Relaxed point defects in Ho3GaSe2 (Immm)

Each is one defect in a periodic cell, named by the atoms that it adds and removes. Nearby atoms may have rearranged, and its site needn't be the most stable one. Unless it was free, the lattice is the bulk crystal's, which may come from another functional.

One Se vacancy (Ga8Ho24Se15), relaxed in r2SCAN:
47
Lattice="-7.9599 5.764 0 15.9198 0 0 0 0 -12.5293" pbc="T T T"
Ho 0.017 0 -12.525
Ho 3.962 0 -12.525
Ga -3.991 2.891 -12.515
Ga 0.011 2.873 -12.515
Ga 3.969 2.873 -12.515
Ga 7.971 2.891 -12.515
Ho -1.99 2.882 -10.475
Ho 1.99 2.882 -10.467
Ho 5.97 2.882 -10.475
Ho 9.95 2.883 -10.467
Se 5.973 0 -10.418
Se 9.95 0 -10.401
Se 13.927 0 -10.418
Ho 0.031 0 -8.364
Ho 3.948 0 -8.364
Se -3.984 2.884 -8.383
Se 0.004 2.88 -8.383
Se 3.976 2.88 -8.383
Se 7.964 2.884 -8.383
Ho 7.953 0 -8.312
Ho 11.947 0 -8.312
Ga 1.99 0 -6.277
Ga 5.928 0 -6.297
Ga 9.95 0 -6.263
Ga 13.971 0 -6.297
Ho -1.99 2.882 -6.261
Ho 1.99 2.889 -6.269
Ho 5.97 2.882 -6.261
Ho 9.95 2.875 -6.269
Ho 0.001 0 -4.204
Ho 3.979 0 -4.204
Ho 7.947 0 -4.227
Ho 11.953 0 -4.227
Se -3.978 2.881 -4.142
Se -0.002 2.883 -4.142
Se 3.982 2.883 -4.142
Se 7.958 2.881 -4.142
Se 1.99 0 -2.129
Se 5.96 0 -2.103
Se 9.95 0 -2.133
Se 13.939 0 -2.103
Ho -1.99 2.882 -2.044
Ho 1.99 2.881 -2.047
Ho 5.97 2.882 -2.044
Ho 9.95 2.883 -2.047
Ho 7.965 0 -0.001
Ho 11.934 0 -0.001
